Relaxed surfaces of NaTeCs (P4/nmm)

Miller indices refer to the conventional cell with roughly a = 5.2 Å, c = 8.3 Å. A slab's termination, or an adsorbate's site, needn't be the most stable one. Unless it was free, the lattice is the bulk crystal's, which may come from another functional.

A (001) slab (4 Cs, 4 Na and 4 Te atoms), relaxed in r2SCAN:
12
Lattice="5.2527 0 0 0 5.2527 0 0 0 30.7105" pbc="T T F"
Cs 3.94 3.94 8.022
Te 1.313 1.313 9.245
Na 3.94 1.313 11.004
Na 1.313 3.94 11.004
Te 3.94 3.94 12.745
Cs 1.313 1.313 14.017
Cs 3.94 3.94 16.694
Te 1.313 1.313 17.966
Na 3.94 1.313 19.706
Na 1.313 3.94 19.706
Te 3.94 3.94 21.465
Cs 1.313 1.313 22.688

A (001) slab (6 Cs, 6 Na and 6 Te atoms), relaxed in r2SCAN with the first 6 atoms held:
18
Lattice="5.2527 0 0 0 5.2527 0 0 0 39.2049" pbc="T T F"
Cs 3.94 3.94 16.684
Te 1.313 1.313 17.886
Na 3.94 1.313 19.602
Na 1.313 3.94 19.602
Te 3.94 3.94 21.319
Cs 1.313 1.313 22.521
Cs 3.94 3.94 7.979
Te 1.313 1.313 9.205
Na 3.94 1.313 10.965
Na 1.313 3.94 10.965
Te 3.94 3.94 12.712
Cs 1.313 1.313 13.967
Cs 3.94 3.94 25.238
Te 1.313 1.313 26.493
Na 3.94 1.313 28.24
Na 1.313 3.94 28.24
Te 3.94 3.94 30
Cs 1.313 1.313 31.226
